Relaxed structures from a DFT study of Al on Si's site next to interstitial O in Si3N4 (P63/m)

They can include metastable forms and reference structures, such as a clean host or a free molecule. Learned potentials proposed many of the starting structures, and made any amorphous part.

A periodic cell (AlN96OSi71, charge -1), relaxed in DD-r2SCAN (24.8% exact exchange):
169
Lattice="0 -13.1054 0 11.3496 -6.5527 0 -3.7832 6.5527 11.5686" pbc="T T T"
N 8.935 -10.969 0.581
N 8.604 -15.344 0.696
Si 5.377 -14.613 0.726
Si 9.979 -14.323 0.661
N 5.199 -12.895 0.723
N 1.377 -11.16 0.734
Si -0.2 -10.466 0.727
Si 7.357 -10.409 0.692
N 0.023 -8.759 0.705
N 4.786 -8.709 0.722
N 7.543 -8.696 0.719
Si 1.594 -8.061 0.721
Si 9.145 -8.073 0.724
Si 6.175 -7.681 0.724
N 1.394 -6.351 0.726
N 8.963 -6.346 0.724
N 5.161 -4.578 0.713
Si 3.579 -3.89 0.723
N 1.015 -2.159 0.724
N 3.79 -2.181 0.722
Si 2.409 -1.155 0.728
N 10.346 -17.505 2.172
Si 7.789 -15.753 2.169
N 6.199 -15.081 2.169
N 9.909 -13.469 2.169
N 2.393 -13.316 2.173
O 8.493 -13.04 2.17
Si 5.196 -11.944 2.169
Si 2.218 -11.604 2.174
Al 9.626 -11.554 2.17
N 3.798 -10.925 2.171
N 6.569 -10.904 2.169
Si 3.995 -9.218 2.168
N 2.415 -8.519 2.169
N 9.986 -8.497 2.17
N 6.134 -6.736 2.166
Si 1.359 -5.377 2.169
Si 8.938 -5.405 2.17
Si 5.986 -5.021 2.164
N 0.028 -4.36 2.171
N 2.797 -4.403 2.167
N 7.571 -4.363 2.167
Si 0.206 -2.688 2.172
N 8.604 -15.344 3.642
Si 5.377 -14.612 3.613
N 5.198 -12.895 3.616
N 1.376 -11.16 3.616
Si -0.2 -10.466 3.618
Si 7.358 -10.41 3.645
N 0.023 -8.759 3.636
N 4.786 -8.709 3.614
N 7.543 -8.697 3.616
Si 1.594 -8.061 3.617
Si 9.145 -8.073 3.615
Si 6.175 -7.682 3.608
N 1.394 -6.351 3.612
N 8.964 -6.346 3.616
N 5.161 -4.578 3.614
Si 3.579 -3.89 3.61
N 1.015 -2.159 3.62
N 3.79 -2.181 3.619
Si 2.409 -1.154 3.619
Si 9.978 -14.323 3.677
N 8.935 -10.969 3.759
Si 5.156 -11.951 5.062
Si 2.2 -11.6 5.064
N 3.776 -10.922 5.061
N 6.519 -10.911 5.082
Si 3.993 -9.216 5.06
N 2.418 -8.512 5.066
N -1.411 -6.755 5.07
N 6.146 -6.753 5.061
Si 1.367 -5.401 5.058
Si 8.94 -5.411 5.062
Si -1.597 -5.012 5.081
Si 5.979 -5.04 5.057
N 0.004 -4.365 5.097
N 2.772 -4.391 5.053
N 7.563 -4.381 5.076
Si 0.208 -2.659 5.061
Si 7.772 -2.679 5.074
N 6.203 -1.96 5.063
N -1.355 -1.927 5.069
N 2.387 -0.207 5.066
N -1.007 2.152 5.066
N 8.581 -15.276 6.516
N 5.183 -12.9 6.508
N 1.366 -11.146 6.507
Si -0.212 -10.446 6.51
Si 7.358 -10.447 6.515
N -0.004 -8.736 6.512
N 4.795 -8.717 6.505
N 7.57 -8.737 6.507
Si 1.581 -8.063 6.508
Si 9.153 -8.062 6.508
Si -1.38 -7.696 6.519
Si 6.194 -7.706 6.498
N 1.401 -6.349 6.507
N 8.962 -6.347 6.513
N 5.148 -4.588 6.496
Si 3.57 -3.892 6.5
N 1.015 -2.164 6.512
N 3.785 -2.185 6.507
Si 5.368 -1.511 6.507
Si 2.409 -1.152 6.51
N 8.929 -11.155 6.55
N 3.78 -10.92 7.945
Si 3.991 -9.214 7.947
N 6.167 -6.76 7.94
Si 5.98 -5.043 7.935
N 2.764 -4.384 7.943
N 7.563 -4.368 7.947
Si 5.155 -11.954 7.953
N 6.547 -10.937 7.963
N 2.413 -8.514 7.953
N -1.397 -6.76 7.967
Si 1.373 -5.403 7.952
Si -1.585 -5.043 7.975
N -0.002 -4.37 7.97
Si 0.209 -2.662 7.954
Si 7.775 -2.662 7.961
N -1.368 -1.96 7.956
N 6.201 -1.955 7.953
N 2.382 -0.205 7.954
Si -2.415 1.15 7.956
Si 2.198 1.511 7.951
N -1.016 2.164 7.956
Si 7.356 -10.446 9.405
N 0.002 -8.74 9.403
N 4.796 -8.722 9.391
N 7.563 -8.736 9.399
Si 1.584 -8.064 9.401
Si -1.373 -7.707 9.408
Si 6.187 -7.696 9.388
N 1.402 -6.349 9.399
N -2.417 -4.595 9.417
N 5.144 -4.601 9.36
Si 3.573 -3.893 9.391
N 1.012 -2.164 9.398
N 3.786 -2.182 9.395
Si -2.201 -1.511 9.399
Si 5.369 -1.507 9.4
Si 2.409 -1.151 9.4
N -2.382 0.204 9.4
N 5.177 0.207 9.395
N 1.366 1.964 9.393
Si -0.213 2.659 9.402
N -2.767 4.386 9.402
Si 5.157 -11.963 10.847
N 6.558 -10.953 10.849
N 3.779 -10.933 10.824
Si 3.989 -9.231 10.833
N 2.419 -8.514 10.844
N -1.394 -6.761 10.85
N 6.155 -6.756 10.837
Si 1.373 -5.399 10.844
Si 5.969 -5.012 10.828
N 2.736 -4.357 10.824
N 7.57 -4.366 10.815
Si 0.211 -2.663 10.844
N -1.364 -1.959 10.841
N 6.211 -1.926 10.839
N 2.362 -0.199 10.838
Si -2.417 1.151 10.849
Si 2.196 1.513 10.838
N -1.01 2.16 10.848
Si -1.582 -5.048 10.855
N -0.006 -4.37 10.851
Si 7.773 -2.659 10.852

A periodic cell (AlN96OSi71, net moment 1 μB), relaxed in r2SCAN:
169
Lattice="0 -13.173 0 11.4081 -6.5865 0 -3.8027 6.5865 11.6245" pbc="T T T"
Si 10.034 -14.415 0.649
N 8.961 -11.091 0.61
N 8.647 -15.425 0.7
Si 5.405 -14.689 0.725
N 5.223 -12.963 0.727
N 1.382 -11.217 0.738
Si -0.2 -10.523 0.73
Si 7.351 -10.454 0.704
N 0.025 -8.804 0.714
N 4.819 -8.762 0.724
N 7.591 -8.751 0.723
Si 1.607 -8.101 0.724
Si 9.195 -8.105 0.733
Si 6.207 -7.723 0.725
N 1.395 -6.382 0.731
N 9.022 -6.381 0.729
N 5.192 -4.604 0.714
Si 3.606 -3.908 0.723
N 1.019 -2.15 0.722
N 3.812 -2.192 0.724
Si 2.432 -1.151 0.73
O 8.533 -13.016 1.985
N 10.395 -17.588 2.183
Si 7.821 -15.855 2.171
N 6.238 -15.152 2.176
N 9.913 -13.492 2.152
N 2.41 -13.379 2.185
Si 5.206 -12.012 2.182
Si 2.225 -11.659 2.187
Al 9.764 -11.531 2.22
N 3.813 -10.979 2.182
N 6.595 -10.968 2.182
Si 4.015 -9.263 2.179
N 2.43 -8.557 2.179
N 10.029 -8.573 2.18
N 6.174 -6.778 2.174
Si 1.397 -5.403 2.179
Si 8.99 -5.436 2.183
Si 6.015 -5.056 2.173
N 0.076 -4.357 2.178
N 2.83 -4.427 2.175
N 7.611 -4.396 2.179
Si 0.231 -2.673 2.184
N 8.619 -15.374 3.645
Si 5.405 -14.688 3.631
N 5.226 -12.962 3.635
N 1.379 -11.206 3.634
Si -0.204 -10.51 3.632
N 0.007 -8.781 3.625
N 4.813 -8.754 3.631
N 7.585 -8.752 3.632
Si 1.601 -8.094 3.631
Si 9.191 -8.117 3.638
Si 6.209 -7.726 3.626
N 1.396 -6.377 3.626
N 9.02 -6.384 3.632
N 5.192 -4.603 3.63
Si 3.605 -3.908 3.629
N 1.022 -2.151 3.642
N 3.812 -2.191 3.634
Si 2.43 -1.151 3.64
Si 10.017 -14.382 3.703
Si 7.388 -10.471 3.671
N 8.966 -11.069 3.78
Si 5.177 -12.014 5.092
Si 2.208 -11.655 5.09
N 3.793 -10.976 5.085
N 6.55 -10.971 5.111
Si 4.01 -9.262 5.082
N 2.424 -8.555 5.084
N -1.42 -6.786 5.1
N 6.185 -6.787 5.082
Si 1.374 -5.425 5.082
Si 8.99 -5.436 5.085
Si 6.015 -5.065 5.079
Si -1.605 -5.037 5.124
N 0.001 -4.384 5.113
N 2.786 -4.413 5.074
N 7.608 -4.398 5.092
Si 0.21 -2.667 5.088
Si 7.806 -2.685 5.099
N 6.231 -1.97 5.089
N -1.367 -1.947 5.094
N 2.403 -0.202 5.093
N -1.017 2.177 5.085
N 8.622 -15.35 6.546
N 5.209 -12.969 6.543
N 1.369 -11.204 6.54
Si -0.214 -10.498 6.541
N -0.005 -8.78 6.537
N 4.816 -8.759 6.533
N 7.606 -8.782 6.54
Si 1.588 -8.103 6.536
Si 9.198 -8.103 6.54
Si 6.223 -7.745 6.526
N 1.405 -6.38 6.534
N 9.012 -6.379 6.542
N 5.175 -4.611 6.524
Si 3.588 -3.912 6.529
N 1.019 -2.173 6.544
N 3.801 -2.197 6.539
Si 5.391 -1.52 6.54
Si 2.421 -1.155 6.542
N 8.971 -11.209 6.588
Si 7.391 -10.5 6.552
Si -1.387 -7.737 6.556
Si 5.181 -12.019 7.995
N 3.799 -10.98 7.986
N 6.578 -10.995 8.005
Si 4.009 -9.264 7.981
N 2.424 -8.559 7.987
N -1.406 -6.794 8.007
N 6.196 -6.793 7.976
Si 1.376 -5.433 7.988
Si -1.594 -5.069 8.018
Si 6.011 -5.068 7.967
N -0.003 -4.392 8.006
N 2.778 -4.412 7.98
N 7.602 -4.391 7.99
Si 0.208 -2.676 7.992
Si 7.813 -2.675 7.999
N -1.376 -1.968 7.995
N 6.227 -1.973 7.994
N 2.394 -0.206 7.994
Si -2.425 1.156 7.993
Si 2.208 1.517 7.99
N -1.024 2.177 7.993
N 0 -8.786 9.447
N 4.819 -8.768 9.433
N 7.602 -8.782 9.446
Si 1.592 -8.108 9.443
Si 6.218 -7.745 9.421
N 1.408 -6.384 9.442
N 5.168 -4.627 9.408
Si 3.585 -3.916 9.431
N 1.017 -2.177 9.444
N 3.8 -2.199 9.443
Si -2.211 -1.517 9.444
Si 5.39 -1.524 9.444
Si 2.418 -1.158 9.443
N -2.398 0.207 9.447
N 5.212 0.199 9.447
N 1.371 1.97 9.44
Si -0.213 2.672 9.445
Si 7.394 -10.502 9.452
Si -1.379 -7.745 9.454
N -2.431 -4.617 9.465
N -2.787 4.413 9.45
Si 5.187 -12.025 10.898
N 3.802 -10.993 10.878
N 6.591 -11.008 10.903
Si 4.008 -9.282 10.88
N 2.434 -8.558 10.894
N -1.395 -6.792 10.901
N 6.187 -6.799 10.885
Si 1.372 -5.434 10.894
Si -1.59 -5.072 10.908
Si 6.012 -5.066 10.85
N -0.006 -4.391 10.904
N 2.755 -4.394 10.88
N 7.601 -4.39 10.881
Si 0.211 -2.677 10.895
Si 7.816 -2.67 10.905
N -1.369 -1.965 10.895
N 6.223 -1.977 10.901
N 2.38 -0.204 10.892
Si -2.424 1.155 10.902
Si 2.21 1.518 10.888
N -1.019 2.174 10.901

A periodic cell (AlN96OSi71, charge -1), relaxed in r2SCAN:
169
Lattice="0 -13.173 0 11.4081 -6.5865 0 -3.8027 6.5865 11.6245" pbc="T T T"
N 8.983 -11.023 0.584
N 8.649 -15.423 0.7
Si 5.404 -14.688 0.73
Si 10.03 -14.397 0.664
N 5.226 -12.962 0.726
N 1.383 -11.218 0.737
Si -0.201 -10.52 0.73
Si 7.396 -10.464 0.695
N 0.023 -8.805 0.708
N 4.811 -8.753 0.725
N 7.582 -8.741 0.723
Si 1.602 -8.102 0.724
Si 9.192 -8.114 0.728
Si 6.207 -7.721 0.728
N 1.401 -6.384 0.73
N 9.009 -6.379 0.728
N 5.187 -4.601 0.716
Si 3.598 -3.911 0.727
N 1.02 -2.169 0.727
N 3.81 -2.193 0.725
Si 2.422 -1.161 0.731
N 10.4 -17.597 2.183
Si 7.829 -15.835 2.18
N 6.231 -15.159 2.18
N 9.971 -13.539 2.18
N 2.405 -13.384 2.184
O 8.528 -13.103 2.181
Si 5.223 -12.006 2.18
Si 2.229 -11.664 2.185
Al 9.675 -11.614 2.181
N 3.818 -10.982 2.181
N 6.604 -10.962 2.179
Si 4.015 -9.265 2.178
N 2.428 -8.563 2.18
N 10.038 -8.54 2.18
N 6.165 -6.77 2.176
Si 1.365 -5.404 2.179
Si 8.984 -5.433 2.181
Si 6.017 -5.047 2.175
N 0.027 -4.383 2.182
N 2.811 -4.426 2.177
N 7.609 -4.385 2.177
Si 0.207 -2.702 2.182
Si 5.405 -14.688 3.63
N 5.225 -12.962 3.633
N 1.383 -11.218 3.633
Si -0.201 -10.52 3.636
N 4.811 -8.753 3.631
N 7.582 -8.742 3.633
Si 1.602 -8.102 3.635
Si 9.193 -8.115 3.633
Si 6.207 -7.721 3.625
N 1.401 -6.384 3.63
N 9.01 -6.379 3.634
N 5.186 -4.602 3.632
Si 3.598 -3.91 3.628
N 1.02 -2.169 3.637
N 3.81 -2.192 3.636
Si 2.422 -1.16 3.636
N 8.649 -15.424 3.659
Si 10.029 -14.397 3.696
Si 7.396 -10.464 3.664
N 0.023 -8.805 3.654
N 8.983 -11.023 3.777
Si 5.182 -12.013 5.087
Si 2.211 -11.66 5.089
N 3.796 -10.978 5.085
N 6.553 -10.968 5.107
Si 4.014 -9.263 5.084
N 2.431 -8.555 5.091
N -1.42 -6.789 5.095
N 6.177 -6.787 5.085
Si 1.374 -5.429 5.082
Si 8.986 -5.439 5.086
Si 6.01 -5.066 5.081
Si -1.605 -5.037 5.105
N 0.004 -4.388 5.121
N 2.786 -4.415 5.077
N 7.602 -4.404 5.1
Si 0.209 -2.672 5.085
Si 7.812 -2.693 5.098
N 6.236 -1.969 5.088
N -1.36 -1.936 5.094
N 2.399 -0.208 5.091
N -1.012 2.161 5.09
N 8.625 -15.354 6.547
N 5.21 -12.967 6.539
N 1.372 -11.204 6.539
Si -0.213 -10.5 6.542
Si 7.396 -10.501 6.547
N -0.004 -8.782 6.544
N 4.82 -8.761 6.536
N 7.609 -8.782 6.538
Si 1.589 -8.105 6.539
Si 9.201 -8.103 6.539
Si 6.226 -7.745 6.53
N 1.409 -6.382 6.538
N 9.008 -6.38 6.545
N 5.174 -4.612 6.527
Si 3.589 -3.913 6.531
N 1.02 -2.175 6.544
N 3.804 -2.196 6.538
Si 5.396 -1.518 6.538
Si 2.422 -1.158 6.542
N 8.974 -11.212 6.582
Si -1.387 -7.736 6.55
Si 5.181 -12.016 7.992
N 3.799 -10.977 7.984
N 6.581 -10.994 8.002
Si 4.011 -9.261 7.985
N 2.426 -8.557 7.991
N -1.405 -6.794 8.005
N 6.198 -6.794 7.979
Si 1.38 -5.431 7.99
Si -1.593 -5.069 8.013
Si 6.01 -5.069 7.974
N -0.002 -4.392 8.008
N 2.778 -4.407 7.981
N 7.602 -4.391 7.985
Si 0.21 -2.676 7.993
Si 7.815 -2.676 7.999
N -1.374 -1.97 7.994
N 6.233 -1.965 7.991
N 2.394 -0.205 7.993
Si -2.427 1.155 7.995
Si 2.209 1.519 7.99
N -1.022 2.174 7.994
N 0.002 -8.785 9.448
N 4.82 -8.766 9.436
N 7.602 -8.781 9.444
Si 1.593 -8.106 9.447
Si 6.219 -7.736 9.434
N 1.41 -6.382 9.444
N 5.17 -4.624 9.405
Si 3.592 -3.913 9.435
N 1.018 -2.174 9.443
N 3.805 -2.194 9.441
Si -2.212 -1.519 9.445
Si 5.397 -1.515 9.445
Si 2.422 -1.157 9.446
N -2.395 0.205 9.446
N 5.204 0.208 9.441
N 1.372 1.974 9.438
Si -0.214 2.672 9.447
N -2.781 4.409 9.447
Si 7.393 -10.5 9.451
Si -1.38 -7.746 9.453
N -2.43 -4.618 9.463
Si 5.183 -12.025 10.9
N 3.799 -10.99 10.877
N 6.592 -11.011 10.902
Si 4.009 -9.279 10.885
N 2.433 -8.557 10.896
N -1.401 -6.795 10.902
N 6.185 -6.79 10.889
Si 1.38 -5.427 10.896
Si -1.59 -5.074 10.908
Si 5.999 -5.037 10.881
N -0.006 -4.392 10.903
N 2.75 -4.381 10.876
N 7.609 -4.388 10.868
Si 0.212 -2.677 10.896
Si 7.814 -2.672 10.904
N -1.37 -1.968 10.894
N 6.245 -1.935 10.891
N 2.373 -0.2 10.891
Si -2.43 1.157 10.902
Si 2.207 1.521 10.89
N -1.016 2.17 10.901
